Relaxed structures from a DFT study of C on O's site next to interstitial H in ZrO2 (P21/c)

They can include metastable forms and reference structures, such as a clean host or a free molecule. Learned potentials proposed many of the starting structures, and made any amorphous part.

A periodic cell (CHO95Zr48, charge +3), relaxed in HSE06:
145
Lattice="-4.2653 -10.3944 -5.2491 4.2653 -10.3944 5.2491 -11.1837 5.1972 5.2491" pbc="T T T"
Zr -3.354 -10.169 -3.701
O -4.929 -9.044 -2.748
O -4.477 -11.713 -2.505
O -4.481 -6.498 -2.501
O -2.583 -14.671 -1.867
O -7.714 -9.437 -1.897
O -2.583 -9.447 -1.851
Zr -6.054 -10.618 -1.527
Zr -6.087 -5.407 -1.504
Zr -3.806 -13.207 -1.111
Zr -8.961 -8.021 -1.1
Zr -3.819 -7.999 -1.095
O -2.12 -17.318 -0.803
O -2.091 -12.092 -0.767
O -12.441 -6.861 -0.772
O -2.179 -6.717 -0.763
O -7.281 -12.041 -0.738
O -7.303 -6.842 -0.74
O -0.213 -3.926 -0.158
O -0.216 -19.53 -0.102
O -5.362 -14.324 -0.123
O -0.144 -14.328 -0.102
O -10.524 -9.125 -0.112
O -5.371 -9.121 -0.138
O -0.28 -9.089 -0.132
O -10.541 -3.922 -0.125
O -5.391 -3.917 -0.104
O -4.917 -11.664 0.112
O -10.093 -6.466 0.125
O -4.949 -6.454 0.118
O -2.984 -3.599 0.636
O -3.033 -8.681 0.743
O -8.177 -3.561 0.75
O -3.012 -13.937 0.756
O -8.175 -8.745 0.75
O -13.34 -3.503 0.769
Zr -1.403 -18.005 1.102
Zr -6.488 -12.761 1.102
Zr -1.38 -12.782 1.116
Zr -11.648 -7.581 1.093
Zr -6.508 -7.581 1.104
Zr -1.39 -7.486 1.074
Zr -11.648 -2.384 1.096
Zr -6.512 -2.415 1.126
Zr -1.344 -2.379 1.087
Zr 0.792 -15.519 1.5
Zr -4.259 -15.377 1.518
Zr -9.402 -10.17 1.533
Zr -4.256 -10.164 1.49
Zr 0.69 -10.063 1.48
Zr -9.401 -4.987 1.523
Zr -4.264 -4.974 1.525
Zr 0.903 -4.974 1.514
Zr -4.258 0.204 1.54
O -2.57 -11.308 1.838
O -2.562 -16.528 1.86
O -7.725 -11.317 1.886
O -12.854 -6.109 1.863
O -2.592 -6.105 1.883
O -7.697 -0.962 1.892
O -2.584 -0.973 1.879
H 1.224 -12.691 2.003
O -7.766 -6.201 1.95
O -5.821 -14.264 2.5
O -0.61 -14.266 2.549
O -10.968 -9.058 2.511
O -5.808 -9.061 2.48
O -0.71 -8.995 2.484
O -10.961 -3.879 2.501
O -5.827 -3.881 2.518
O -0.658 -3.852 2.484
O -5.813 1.322 2.504
O -5.371 -16.921 2.741
O -5.364 -11.723 2.736
O -5.373 -6.516 2.734
O -0.221 -6.507 2.73
O -10.52 -1.351 2.74
O -10.523 -11.722 2.759
O -0.279 -11.65 2.771
O -10.522 -6.536 2.772
O -5.36 -1.338 2.763
O 1.936 -14.266 3.094
O 1.69 -9.587 3.248
O -8.636 -14.671 3.392
O -3.467 -14.65 3.371
O -3.47 -9.459 3.354
O -8.599 -9.395 3.429
O -8.605 -4.262 3.367
O -3.451 -4.227 3.357
O -8.586 0.911 3.405
Zr -6.934 -15.812 3.723
Zr -12.102 -10.618 3.702
Zr -6.921 -10.619 3.706
Zr -12.106 -5.412 3.714
Zr -6.938 -5.41 3.742
Zr -1.773 -5.395 3.723
Zr -11.992 -0.228 3.696
Zr -1.848 -10.61 3.75
Zr -6.92 -0.229 3.758
Zr -9.818 -13.203 4.14
Zr -4.709 -13.219 4.143
Zr -9.848 -7.973 4.124
Zr -4.631 -7.988 4.096
Zr 0.452 -8.022 4.128
Zr -9.819 -2.841 4.139
Zr -9.817 2.368 4.14
Zr 0.387 -13.119 4.217
Zr -4.682 -2.81 4.157
O -3.026 -12.063 4.504
O -8.171 -12.039 4.499
O 2.103 -11.978 4.501
O -2.967 -6.866 4.476
O -8.16 -1.697 4.5
O -8.216 -6.748 4.735
O -6.199 -9.131 5.082
O -1.101 -9.144 5.118
O -6.259 -3.924 5.142
O -5.717 -6.443 5.334
O -10.955 -1.262 5.346
O -11.009 -11.694 5.37
O -5.814 -11.665 5.367
O -0.674 -11.691 5.392
O -10.946 -6.452 5.422
O -0.625 -6.489 5.36
O -5.822 -1.266 5.398
O -10.956 3.928 5.378
O 1.26 -8.794 5.94
O -3.895 -8.723 5.997
O -9.061 -3.634 5.989
O -3.905 -3.519 6.018
O -9.069 1.682 6
O -8.957 -8.82 6.068
Zr -7.129 -7.687 6.267
Zr -2.217 -7.575 6.353
Zr -7.385 -2.394 6.354
Zr -5.048 -10.215 6.756
Zr -5.117 -4.951 6.769
O -8.638 -11.314 7.143
O -3.466 -6.136 7.114
O -8.605 -0.936 7.101
C -9.064 -8.104 7.307
O -6.58 -9.113 7.725
O -6.728 -3.873 7.768
O -6.43 -6.488 7.932
Zr -7.777 -5.355 9.091

A periodic cell (CHO95Zr48, charge +1), relaxed in HSE06:
145
Lattice="-4.2653 -10.3944 -5.2491 4.2653 -10.3944 5.2491 -11.1837 5.1972 5.2491" pbc="T T T"
Zr -3.336 -10.178 -3.745
O -4.917 -9.049 -2.769
O -4.447 -11.699 -2.551
O -4.472 -6.524 -2.503
O -2.592 -14.682 -1.829
O -7.751 -9.497 -1.808
O -2.605 -9.483 -1.845
O -2.587 -4.253 -1.842
Zr -5.931 -10.461 -1.508
Zr -6.039 -5.407 -1.519
Zr -3.817 -13.211 -1.114
Zr -8.952 -8.002 -1.079
Zr -3.76 -7.972 -1.088
O -2.111 -17.292 -0.769
O -2.136 -12.074 -0.778
O -12.403 -6.888 -0.801
O -7.246 -6.89 -0.78
O -2.087 -6.874 -0.772
O -0.212 -19.524 -0.129
O -5.412 -14.313 -0.132
O -0.235 -14.325 -0.119
O -10.529 -9.138 -0.118
O -5.329 -9.067 -0.081
O -0.229 -9.13 -0.118
O -10.531 -3.94 -0.126
O -5.37 -3.913 -0.117
O -0.244 -3.909 -0.11
O -5.033 -11.637 0.117
O -10.076 -6.469 0.129
O -4.913 -6.444 0.122
O -3.076 -13.882 0.779
O -8.201 -8.68 0.796
O -3.015 -8.696 0.797
O -13.325 -3.501 0.758
O -8.208 -3.498 0.791
O -3.022 -3.529 0.807
Zr -1.33 -17.965 1.087
Zr -1.349 -12.776 1.103
Zr -11.636 -7.586 1.104
Zr -6.494 -7.565 1.108
Zr -1.312 -7.583 1.113
Zr -11.64 -2.372 1.093
Zr -6.516 -2.368 1.09
Zr -1.306 -2.432 1.11
Zr -6.442 -12.827 1.164
Zr -4.234 -15.391 1.525
Zr 0.901 -15.36 1.528
Zr -9.394 -10.188 1.507
Zr -4.238 -10.16 1.545
Zr 0.901 -10.185 1.532
Zr -9.413 -4.981 1.533
Zr -4.24 -5.002 1.54
Zr 0.923 -4.993 1.529
Zr -4.321 0.252 1.555
O -7.649 -11.277 1.735
O -2.547 -16.507 1.841
O -2.556 -11.303 1.845
O -12.83 -6.094 1.832
O -7.709 -6.094 1.841
O -2.525 -6.105 1.834
O -7.728 -0.889 1.83
O -2.737 -1.124 2.124
O -5.81 -14.254 2.508
O -0.675 -14.26 2.506
O -10.97 -9.067 2.503
O -5.819 -9.07 2.509
O -0.667 -9.081 2.518
O -10.978 -3.857 2.504
O -5.849 -3.859 2.497
O -0.635 -3.908 2.504
O -5.824 1.343 2.508
O -10.5 -11.726 2.731
O -5.387 -6.554 2.738
O -10.52 -1.326 2.746
O -5.445 -1.313 2.726
O -5.372 -16.92 2.754
O -5.358 -11.742 2.758
O -0.219 -11.736 2.76
O -0.202 -6.561 2.753
O -10.519 -6.535 2.755
H -2.181 -2.716 3.306
O -8.609 -14.652 3.352
O -3.488 -14.7 3.41
O -8.637 -9.51 3.39
O -3.498 -9.513 3.423
O 1.679 -9.478 3.396
O -8.649 -4.302 3.415
C -2.855 -1.868 3.401
O -8.659 0.902 3.417
O -3.602 -4.482 3.478
Zr -6.939 -15.812 3.725
Zr -12.076 -10.615 3.724
Zr -6.929 -10.606 3.709
Zr -1.781 -10.615 3.729
Zr -1.808 -5.454 3.729
Zr -12.087 -5.417 3.73
Zr -6.952 -5.436 3.729
Zr -12.076 -0.204 3.72
Zr -6.974 -0.215 3.733
Zr -9.833 -13.205 4.135
Zr -9.844 -8.029 4.147
Zr -9.849 -2.823 4.148
Zr -4.79 -2.83 4.052
Zr -9.843 2.397 4.144
Zr -4.686 -13.217 4.166
Zr 0.458 -13.202 4.179
Zr -4.704 -8.02 4.156
Zr 0.464 -8.033 4.157
O -8.129 -12.087 4.437
O -2.958 -6.968 4.447
O -2.987 -12.098 4.462
O -8.149 -6.896 4.475
O -8.143 -1.707 4.467
O 2.111 -12 4.601
O -6.274 -9.14 5.124
O -1.114 -9.123 5.148
O -6.312 -3.981 5.159
O -5.796 -1.286 5.34
O -10.951 -11.656 5.364
O -5.809 -11.661 5.368
O -0.664 -11.639 5.389
O -10.971 -6.469 5.375
O -5.796 -6.477 5.366
O -0.653 -6.463 5.378
O -10.942 -1.254 5.37
O -10.951 3.926 5.356
O -3.907 -3.388 5.929
O 1.262 -8.79 6.044
O -9.073 -8.71 6.018
O -9.085 -3.509 6.037
O -9.081 1.7 6.031
O -3.951 -8.679 6.056
Zr -7.373 -7.574 6.35
Zr -2.244 -7.57 6.347
Zr -7.377 -2.396 6.347
Zr -5.121 -4.946 6.739
Zr -5.152 -10.175 6.772
O -3.41 -6.045 7.043
O -8.588 -11.297 7.096
O -8.604 -6.141 7.132
O -8.572 -0.911 7.1
O -6.715 -9.045 7.76
O -6.695 -3.86 7.755
O -6.233 -6.506 7.981
Zr -7.812 -5.412 8.978

A periodic cell (CHO95Zr48, charge -1), relaxed in HSE06:
145
Lattice="-4.2653 -10.3944 -5.2491 4.2653 -10.3944 5.2491 -11.1837 5.1972 5.2491" pbc="T T T"
Zr -3.368 -10.172 -3.719
O -4.942 -9.059 -2.749
O -4.48 -11.734 -2.5
O -4.475 -6.531 -2.506
O -7.75 -9.551 -1.85
O -2.599 -14.688 -1.84
O -2.619 -9.492 -1.828
O -2.615 -4.301 -1.832
Zr -6.051 -10.621 -1.526
Zr -6.056 -5.425 -1.528
Zr -8.98 -8.013 -1.157
Zr -3.807 -13.212 -1.097
Zr -3.814 -8.013 -1.099
O -2.096 -17.296 -0.798
O -7.242 -12.114 -0.788
O -2.111 -12.09 -0.772
O -7.197 -6.957 -0.838
O -12.47 -6.861 -0.773
O -2.1 -6.9 -0.791
O -0.23 -19.521 -0.122
O -5.376 -14.331 -0.123
O -0.234 -14.321 -0.122
O -10.524 -9.194 -0.131
O -5.364 -9.142 -0.122
O -0.23 -9.127 -0.108
O -5.384 -3.936 -0.12
O -0.253 -3.934 -0.126
O -10.557 -3.844 -0.115
O -4.919 -11.667 0.129
C -10.003 -6.467 0.129
O -4.913 -6.46 0.126
O -3.05 -13.886 0.788
O -8.169 -8.723 0.77
O -3.047 -8.689 0.792
H -9.329 -6.993 0.822
O -13.355 -3.482 0.801
O -8.194 -3.463 0.781
O -3.055 -3.495 0.791
Zr -1.337 -17.967 1.095
Zr -6.489 -12.781 1.106
Zr -1.346 -12.771 1.109
Zr -11.657 -7.554 1.106
Zr -6.499 -7.572 1.089
Zr -1.343 -7.575 1.098
Zr -11.645 -2.359 1.097
Zr -6.487 -2.373 1.099
Zr -1.339 -2.387 1.094
Zr -4.252 -15.376 1.519
Zr 0.893 -15.366 1.524
Zr -9.399 -10.175 1.51
Zr -4.253 -10.172 1.524
Zr 0.897 -10.173 1.534
Zr -4.256 -4.978 1.528
Zr 0.905 -4.978 1.521
Zr -9.432 -4.896 1.53
Zr -4.238 0.213 1.524
O -2.53 -16.473 1.816
O -7.695 -11.304 1.84
O -2.545 -11.285 1.837
O -7.676 -6.076 1.837
O -2.542 -6.09 1.83
O -7.693 -0.897 1.83
O -2.534 -0.905 1.82
O -12.873 -6.098 1.869
O -5.808 -14.262 2.508
O -0.671 -14.254 2.504
O -10.958 -9.062 2.502
O -5.82 -9.055 2.499
O -0.673 -9.057 2.506
O -5.82 -3.859 2.507
O -0.668 -3.867 2.503
O -10.996 -3.832 2.528
O -5.822 1.327 2.485
O -5.342 -16.942 2.665
O -10.51 -11.734 2.744
O -5.363 -11.724 2.747
O -5.354 -6.527 2.749
O -0.213 -6.536 2.736
O -10.51 -1.322 2.746
O -5.361 -1.339 2.747
O -0.22 -11.726 2.758
O -10.539 -6.518 2.815
O -8.632 -14.686 3.426
O -3.483 -14.695 3.409
O -8.633 -9.48 3.401
O -3.491 -9.49 3.409
O 1.654 -9.506 3.426
O -3.488 -4.303 3.411
O -8.631 0.906 3.399
O -8.634 -4.279 3.454
Zr -12.075 -10.612 3.717
Zr -6.938 -10.605 3.721
Zr -1.786 -10.608 3.726
Zr -12.092 -5.416 3.743
Zr -6.939 -5.415 3.724
Zr -1.78 -5.415 3.714
Zr -12.088 -0.215 3.721
Zr -6.931 -0.229 3.726
Zr -6.878 -15.849 3.778
Zr -9.829 -13.223 4.148
Zr -4.693 -13.21 4.146
Zr -4.699 -8.009 4.146
Zr 0.458 -8.011 4.147
Zr -9.841 2.375 4.15
Zr 0.452 -13.214 4.153
Zr -9.849 -8.01 4.151
Zr -9.847 -2.807 4.166
Zr -4.693 -2.826 4.157
O -8.152 -12.065 4.471
O -2.982 -12.088 4.454
O 2.161 -12.103 4.453
O -8.139 -6.894 4.465
O -2.988 -6.891 4.456
O -8.138 -1.693 4.473
O -6.27 -9.115 5.123
O -1.108 -9.13 5.12
O -6.258 -3.939 5.137
O -0.649 -6.458 5.339
O -0.654 -11.66 5.372
O -10.959 -11.649 5.37
O -5.806 -11.63 5.366
O -10.966 -6.459 5.4
O -5.802 -6.463 5.375
O -10.956 -1.261 5.368
O -5.792 -1.298 5.375
O -10.969 3.936 5.374
O -9.087 -8.687 6.042
O -3.931 -8.697 6.023
O 1.214 -8.681 6.043
O -3.919 -3.514 6.038
O -9.102 1.673 6.007
O -9.091 -3.483 6.06
Zr -7.375 -7.57 6.347
Zr -2.225 -7.572 6.331
Zr -7.367 -2.387 6.355
Zr -5.132 -10.166 6.771
Zr -5.112 -4.988 6.801
O -8.584 -11.274 7.087
O -8.583 -6.09 7.086
O -3.43 -6.123 7.111
O -8.573 -0.898 7.088
O -6.708 -9.059 7.747
O -6.705 -3.869 7.757
O -6.261 -6.532 7.993
Zr -7.818 -5.419 8.976

A periodic cell (CHO95Zr48, charge +3), relaxed in DD-r2SCAN (20.6% exact exchange):
145
Lattice="-4.2734 -10.3983 -5.2344 4.2734 -10.3983 5.2344 -11.1317 5.1992 5.2344" pbc="T T T"
Zr -3.358 -10.179 -3.688
O -4.932 -9.049 -2.732
O -4.467 -11.722 -2.5
O -4.472 -6.506 -2.493
O -7.71 -9.457 -1.875
O -2.598 -14.699 -1.84
O -2.596 -9.47 -1.826
Zr -6.042 -10.62 -1.519
Zr -6.073 -5.407 -1.496
Zr -3.8 -13.21 -1.106
Zr -8.941 -8.022 -1.093
Zr -3.814 -7.999 -1.087
O -2.101 -17.344 -0.812
O -2.073 -12.12 -0.778
O -12.393 -6.886 -0.782
O -2.168 -6.731 -0.766
O -7.251 -12.062 -0.743
O -7.272 -6.862 -0.749
O -0.219 -3.93 -0.151
O -0.221 -19.54 -0.092
O -5.355 -14.332 -0.114
O -0.152 -14.336 -0.093
O -10.502 -9.132 -0.102
O -5.362 -9.128 -0.13
O -0.285 -9.097 -0.122
O -10.518 -3.927 -0.115
O -5.38 -3.922 -0.097
O -4.895 -11.669 0.11
O -10.057 -6.469 0.124
O -4.929 -6.457 0.118
O -2.979 -3.596 0.646
O -3.016 -13.925 0.774
O -8.16 -8.737 0.763
O -3.035 -8.669 0.762
O -8.163 -3.55 0.765
O -13.312 -3.488 0.787
Zr -1.391 -18.018 1.104
Zr -6.463 -12.773 1.103
Zr -1.372 -12.795 1.118
Zr -11.61 -7.591 1.096
Zr -6.484 -7.592 1.104
Zr -1.38 -7.497 1.078
Zr -11.609 -2.392 1.097
Zr -6.489 -2.422 1.128
Zr -1.333 -2.387 1.088
Zr 0.8 -15.529 1.496
Zr -4.243 -15.39 1.517
Zr -9.37 -10.181 1.533
Zr -4.238 -10.175 1.489
Zr 0.693 -10.077 1.482
Zr -9.371 -4.996 1.523
Zr -4.247 -4.984 1.525
Zr 0.906 -4.983 1.513
Zr -4.242 0.197 1.54
O -2.533 -16.519 1.841
O -2.539 -11.294 1.818
O -12.796 -6.094 1.846
O -7.683 -11.308 1.871
O -7.729 -6.196 1.94
O -2.564 -6.095 1.871
O -2.56 -0.966 1.869
O -7.652 -0.943 1.872
H 1.223 -12.704 2.01
O -5.803 -14.27 2.502
O -0.602 -14.274 2.548
O -10.933 -9.063 2.514
O -5.788 -9.065 2.48
O -0.705 -9.004 2.487
O -10.928 -3.88 2.504
O -5.807 -3.884 2.518
O -0.653 -3.856 2.486
O -5.795 1.321 2.507
O -5.338 -16.931 2.733
O -5.33 -11.731 2.726
O -5.342 -6.522 2.726
O -0.202 -6.515 2.721
O -10.472 -1.353 2.73
O -10.475 -11.73 2.752
O -0.265 -11.659 2.767
O -10.476 -6.541 2.764
O -5.328 -1.343 2.757
O 1.94 -14.277 3.094
O 1.69 -9.6 3.251
O -8.615 -14.699 3.405
O -3.457 -14.675 3.379
O -3.463 -9.486 3.366
O -8.567 -9.41 3.433
O -8.579 -4.278 3.371
O -3.44 -4.246 3.367
O -8.566 0.889 3.418
Zr -6.898 -15.816 3.718
Zr -12.052 -10.619 3.698
Zr -6.884 -10.619 3.699
Zr -1.825 -10.612 3.746
Zr -12.057 -5.412 3.709
Zr -6.903 -5.408 3.736
Zr -1.752 -5.395 3.717
Zr -11.943 -0.224 3.689
Zr -6.885 -0.226 3.752
Zr -9.776 -13.206 4.133
Zr -4.68 -13.222 4.134
Zr -9.804 -7.974 4.117
Zr -4.601 -7.989 4.086
Zr 0.467 -8.023 4.119
Zr -9.777 -2.839 4.13
Zr -9.775 2.373 4.131
Zr 0.402 -13.124 4.207
Zr -4.654 -2.808 4.15
O -8.118 -12.06 4.476
O -2.986 -12.09 4.478
O 2.121 -11.992 4.487
O -2.925 -6.89 4.452
O -8.106 -1.717 4.476
O -8.173 -6.751 4.727
O -1.085 -9.15 5.114
O -6.165 -9.139 5.073
O -6.227 -3.93 5.135
O -0.594 -6.492 5.344
O -5.675 -6.447 5.318
O -10.896 -1.264 5.33
O -10.949 -11.699 5.353
O -5.769 -11.671 5.35
O -0.648 -11.695 5.38
O -10.89 -6.458 5.409
O -5.778 -1.268 5.382
O -10.896 3.928 5.361
O 1.27 -8.788 5.938
O -3.877 -8.707 6.002
O -9.019 -3.627 5.986
O -3.885 -3.504 6.023
O -9.036 1.701 6.005
O -8.912 -8.82 6.054
Zr -7.082 -7.692 6.254
Zr -2.185 -7.586 6.34
Zr -7.338 -2.402 6.341
Zr -5.01 -10.225 6.739
Zr -5.077 -4.959 6.754
O -8.575 -11.309 7.116
O -3.413 -6.122 7.083
O -8.539 -0.922 7.069
C -9.013 -8.106 7.295
O -6.537 -9.116 7.709
O -6.686 -3.875 7.754
O -6.374 -6.493 7.911
Zr -7.721 -5.355 9.07

A periodic cell (CHO95Zr48, charge +1), relaxed in DD-r2SCAN (20.6% exact exchange):
145
Lattice="-4.2734 -10.3983 -5.2344 4.2734 -10.3983 5.2344 -11.1317 5.1992 5.2344" pbc="T T T"
Zr -3.342 -10.186 -3.736
O -4.921 -9.05 -2.757
O -4.439 -11.705 -2.549
O -4.461 -6.528 -2.504
O -2.607 -14.709 -1.807
O -7.751 -9.52 -1.785
O -2.622 -9.51 -1.821
O -2.599 -4.271 -1.824
Zr -5.924 -10.465 -1.5
Zr -6.027 -5.404 -1.516
Zr -3.81 -13.21 -1.113
Zr -8.932 -7.999 -1.078
Zr -3.756 -7.97 -1.087
O -2.092 -17.319 -0.787
O -2.115 -12.101 -0.797
O -12.353 -6.915 -0.822
O -7.211 -6.917 -0.8
O -2.068 -6.897 -0.792
O -0.218 -19.533 -0.126
O -5.405 -14.319 -0.13
O -0.242 -14.332 -0.115
O -10.506 -9.143 -0.114
O -5.321 -9.073 -0.076
O -0.237 -9.135 -0.114
O -10.509 -3.943 -0.122
O -5.363 -3.917 -0.112
O -0.249 -3.913 -0.109
O -5.005 -11.643 0.109
O -10.04 -6.468 0.119
O -4.891 -6.445 0.114
O -3.081 -13.864 0.796
O -8.193 -8.658 0.813
O -3.02 -8.675 0.814
O -13.301 -3.478 0.774
O -8.201 -3.473 0.808
O -3.023 -3.515 0.814
Zr -1.319 -17.977 1.082
Zr -1.339 -12.786 1.098
Zr -11.598 -7.594 1.099
Zr -6.47 -7.572 1.103
Zr -1.303 -7.589 1.108
Zr -11.6 -2.377 1.087
Zr -6.493 -2.374 1.086
Zr -1.298 -2.436 1.106
Zr -6.419 -12.834 1.158
Zr -4.217 -15.401 1.518
Zr 0.904 -15.37 1.521
Zr -9.363 -10.196 1.5
Zr -4.221 -10.169 1.538
Zr 0.902 -10.192 1.524
Zr -9.382 -4.988 1.525
Zr -4.224 -5.007 1.533
Zr 0.925 -4.999 1.521
Zr -4.306 0.245 1.551
O -7.605 -11.259 1.708
O -2.517 -16.493 1.815
O -2.523 -11.282 1.818
O -12.769 -6.072 1.804
O -7.661 -6.069 1.811
O -2.496 -6.083 1.81
O -7.681 -0.86 1.798
O -2.714 -1.118 2.112
O -5.79 -14.257 2.505
O -0.671 -14.263 2.503
O -10.936 -9.068 2.499
O -5.799 -9.07 2.505
O -0.663 -9.081 2.515
O -10.945 -3.856 2.5
O -5.829 -3.858 2.494
O -0.627 -3.909 2.498
O -5.805 1.345 2.506
O -5.339 -16.929 2.738
O -10.453 -11.732 2.716
O -5.325 -11.747 2.74
O -0.201 -11.741 2.744
O -5.354 -6.558 2.722
O -0.183 -6.564 2.737
O -10.471 -6.539 2.738
O -10.471 -1.328 2.729
O -5.417 -1.316 2.712
H -2.162 -2.719 3.282
O -8.587 -14.68 3.359
O -3.482 -14.729 3.419
O -8.614 -9.536 3.396
O -3.492 -9.541 3.433
O 1.674 -9.498 3.398
O -8.629 -4.328 3.422
C -2.829 -1.874 3.389
O -8.641 0.877 3.426
O -3.589 -4.494 3.483
Zr -6.902 -15.812 3.712
Zr -12.026 -10.613 3.712
Zr -6.893 -10.604 3.696
Zr -1.761 -10.614 3.718
Zr -12.036 -5.413 3.717
Zr -6.916 -5.431 3.714
Zr -1.787 -5.449 3.716
Zr -12.025 -0.199 3.707
Zr -6.939 -0.209 3.721
Zr -4.764 -2.826 4.042
Zr -9.79 -13.204 4.121
Zr -9.801 -8.026 4.132
Zr -4.674 -8.016 4.14
Zr 0.477 -8.031 4.143
Zr -9.806 -2.819 4.133
Zr -9.799 2.403 4.129
Zr -4.658 -13.216 4.151
Zr 0.471 -13.202 4.165
O -8.07 -12.115 4.401
O -2.942 -12.129 4.426
O -2.914 -6.993 4.411
O -8.091 -6.922 4.437
O -8.085 -1.732 4.429
O 2.133 -12.017 4.572
O -6.242 -9.144 5.112
O -1.098 -9.129 5.138
O -6.28 -3.983 5.146
O -10.892 -11.658 5.341
O -5.764 -11.662 5.344
O -5.752 -6.475 5.342
O -10.883 -1.253 5.346
O -5.754 -1.283 5.32
O -10.893 3.93 5.334
O -0.635 -11.643 5.368
O -10.91 -6.47 5.352
O -0.622 -6.463 5.355
O -3.884 -3.374 5.926
O 1.272 -8.781 6.04
O -9.038 -8.692 6.015
O -9.052 -3.487 6.035
O -9.048 1.725 6.031
O -3.935 -8.654 6.058
Zr -7.326 -7.581 6.328
Zr -2.211 -7.577 6.328
Zr -7.331 -2.401 6.328
Zr -5.112 -10.182 6.749
Zr -5.08 -4.954 6.717
O -3.354 -6.023 7
O -8.519 -11.279 7.055
O -8.537 -6.123 7.09
O -8.503 -0.888 7.057
O -6.673 -9.044 7.74
O -6.653 -3.859 7.735
O -6.177 -6.509 7.95
Zr -7.754 -5.407 8.949

A periodic cell (CHO95Zr48, charge -1), relaxed in DD-r2SCAN (20.6% exact exchange):
145
Lattice="-4.2734 -10.3983 -5.2344 4.2734 -10.3983 5.2344 -11.1317 5.1992 5.2344" pbc="T T T"
Zr -3.374 -10.183 -3.708
O -4.946 -9.061 -2.734
O -4.47 -11.742 -2.499
O -4.464 -6.536 -2.505
O -2.617 -14.719 -1.813
O -7.755 -9.584 -1.823
O -2.637 -9.522 -1.8
O -2.633 -4.33 -1.803
Zr -6.038 -10.62 -1.522
Zr -6.043 -5.422 -1.524
Zr -8.956 -8.012 -1.156
Zr -3.801 -13.212 -1.094
Zr -3.809 -8.012 -1.096
O -7.162 -6.983 -0.858
O -2.075 -17.328 -0.817
O -7.206 -12.145 -0.808
O -2.09 -12.12 -0.79
O -12.422 -6.887 -0.793
O -2.078 -6.93 -0.81
O -0.237 -19.532 -0.115
O -5.368 -14.339 -0.117
O -0.241 -14.329 -0.115
O -10.502 -9.197 -0.123
O -5.356 -9.148 -0.115
O -0.237 -9.133 -0.1
O -5.376 -3.94 -0.113
O -0.261 -3.939 -0.119
O -10.533 -3.849 -0.11
O -4.898 -11.669 0.122
C -9.967 -6.467 0.126
O -4.891 -6.46 0.119
O -3.057 -13.866 0.808
O -8.152 -8.71 0.784
O -3.053 -8.667 0.813
H -9.307 -6.996 0.819
O -13.331 -3.462 0.82
O -3.062 -3.47 0.812
O -8.184 -3.441 0.8
Zr -1.328 -17.98 1.093
Zr -6.464 -12.792 1.102
Zr -1.337 -12.782 1.107
Zr -11.617 -7.562 1.102
Zr -6.473 -7.581 1.086
Zr -1.333 -7.584 1.095
Zr -11.606 -2.366 1.095
Zr -6.462 -2.38 1.096
Zr -1.33 -2.393 1.092
Zr -4.234 -15.387 1.514
Zr 0.895 -15.379 1.52
Zr -9.367 -10.185 1.506
Zr -4.236 -10.182 1.52
Zr 0.899 -10.183 1.53
Zr -4.239 -4.986 1.524
Zr 0.907 -4.985 1.516
Zr -9.399 -4.905 1.529
Zr -4.222 0.207 1.519
O -2.497 -16.454 1.789
O -7.649 -11.288 1.816
O -2.512 -11.264 1.811
O -12.814 -6.08 1.846
O -7.63 -6.058 1.815
O -2.508 -6.066 1.802
O -7.646 -0.873 1.804
O -2.499 -0.877 1.791
O -5.789 -14.266 2.506
O -0.667 -14.258 2.504
O -10.923 -9.063 2.501
O -5.8 -9.057 2.498
O -0.668 -9.059 2.506
O -5.801 -3.859 2.507
O -0.664 -3.867 2.502
O -10.963 -3.833 2.527
O -5.803 1.329 2.484
O -5.31 -16.951 2.652
O -10.462 -11.741 2.731
O -5.329 -11.732 2.733
O -0.201 -11.733 2.744
O -5.319 -6.533 2.735
O -0.194 -6.541 2.722
O -10.462 -1.327 2.732
O -5.327 -1.343 2.732
O -10.491 -6.522 2.802
O -8.61 -14.714 3.436
O -3.476 -14.724 3.419
O -8.612 -9.507 3.412
O -3.486 -9.52 3.422
O 1.644 -9.536 3.44
O -3.483 -4.331 3.423
O -8.61 0.881 3.41
O -8.613 -4.306 3.468
Zr -12.024 -10.612 3.707
Zr -6.902 -10.605 3.711
Zr -1.765 -10.608 3.716
Zr -12.042 -5.414 3.734
Zr -6.903 -5.413 3.715
Zr -1.758 -5.412 3.704
Zr -12.038 -0.211 3.711
Zr -6.894 -0.223 3.716
Zr -6.844 -15.848 3.764
Zr -9.787 -13.224 4.138
Zr -4.665 -13.21 4.135
Zr 0.466 -13.215 4.141
Zr -9.807 -8.008 4.141
Zr -4.671 -8.008 4.135
Zr 0.472 -8.009 4.135
Zr -4.665 -2.822 4.145
Zr -9.801 2.38 4.138
Zr -9.804 -2.804 4.154
O -8.095 -12.093 4.44
O -2.937 -12.119 4.42
O 2.191 -12.135 4.418
O -8.081 -6.922 4.434
O -2.944 -6.921 4.421
O -8.081 -1.718 4.44
O -6.24 -9.122 5.115
O -1.091 -9.136 5.113
O -6.228 -3.942 5.129
O -10.899 -11.652 5.349
O -5.761 -11.634 5.344
O -0.619 -6.458 5.318
O -10.897 -1.259 5.347
O -0.624 -11.663 5.351
O -10.907 -6.46 5.38
O -5.757 -6.463 5.354
O -5.747 -1.295 5.353
O -10.91 3.939 5.353
O -9.056 -8.666 6.048
O -3.914 -8.676 6.028
O 1.214 -8.658 6.05
O -3.902 -3.492 6.041
O -9.072 1.699 6.011
O -9.06 -3.458 6.066
Zr -7.329 -7.579 6.331
Zr -2.192 -7.582 6.313
Zr -7.32 -2.393 6.338
Zr -5.092 -10.176 6.752
Zr -5.074 -4.994 6.781
O -8.515 -11.254 7.047
O -8.513 -6.067 7.045
O -8.503 -0.874 7.047
O -3.376 -6.1 7.068
O -6.667 -9.062 7.732
O -6.663 -3.868 7.743
O -6.205 -6.537 7.965
Zr -7.76 -5.416 8.952
